Relaxed surfaces of GeMgO3 (C2/m)

Miller indices refer to the conventional cell with roughly a = 12.6 Å, b = 3.0 Å, c = 5.8 Å, beta = 101.8°. A slab's termination, or an adsorbate's site, needn't be the most stable one. Unless it was free, the lattice is the bulk crystal's, which may come from another functional.

A (100) slab (4 Ge, 4 Mg and 12 O atoms), relaxed in r2SCAN:
20
Lattice="3.0275 0 0 0 5.7899 0 0 0 26.3219" pbc="T T F"
O 0 2.812 7.091
Ge 1.514 2.997 8.015
O 1.514 4.608 8.685
Mg 0 0.096 9.005
O 1.514 1.559 9.066
O 0 0.275 11.062
Mg 1.514 1.764 11.14
O 0 3.083 11.238
Ge 0 4.606 12.02
O 1.514 4.689 13.013
O 1.514 1.68 13.309
Ge 0 1.763 14.302
O 0 3.286 15.083
Mg 1.514 4.606 15.182
O 0 0.305 15.26
Mg 0 0.483 17.317
O 1.514 4.81 17.256
O 1.514 1.761 17.637
Ge 1.514 3.372 18.307
O 0 3.557 19.231

A (100) slab with H2O added as an adsorbate (8 Ge, 2 H, 8 Mg and 25 O atoms), relaxed in r2SCAN with the first 30 atoms held:
43
Lattice="-6.0551 0 0 -3.0275 -5.7899 0 0 0 26.3219" pbc="T T F"
O -6.055 -2.978 5.841
O -3.028 -2.978 5.841
Ge -4.541 -2.793 6.765
Ge -1.514 -2.793 6.765
O -4.541 -1.182 7.435
O -1.514 -1.182 7.435
Mg -6.055 -5.694 7.755
Mg -3.028 -5.694 7.755
O -7.569 -4.231 7.816
O -4.541 -4.231 7.816
O -6.055 -5.515 9.812
O -3.028 -5.515 9.812
Mg -7.569 -4.026 9.89
Mg -4.541 -4.026 9.89
O -6.055 -2.706 9.988
O -3.028 -2.706 9.988
Ge -6.055 -1.184 10.77
Ge -3.028 -1.184 10.77
O -4.541 -1.101 11.763
O -1.514 -1.101 11.763
O -7.569 -4.11 12.059
O -4.541 -4.11 12.059
Ge -6.055 -4.027 13.052
Ge -3.028 -4.027 13.052
O -6.055 -2.504 13.833
O -3.028 -2.504 13.833
Mg -4.541 -1.184 13.932
Mg -1.514 -1.184 13.932
O -6.055 -5.485 14.01
O -3.028 -5.485 14.01
Mg -6.051 -5.298 16.022
O -4.528 -0.978 16.019
O -1.525 -0.987 16.012
Mg -3.035 -5.304 16.17
O -4.565 -3.991 16.246
O -7.544 -4.015 16.313
Ge -4.531 -2.442 17.001
Ge -1.513 -2.437 17.013
O -6.045 -2.306 17.984
O -3.025 -2.335 17.978
O -3.19 -5.466 18.297
H -6.04 -0.577 18.626
H -2.847 -4.805 18.903
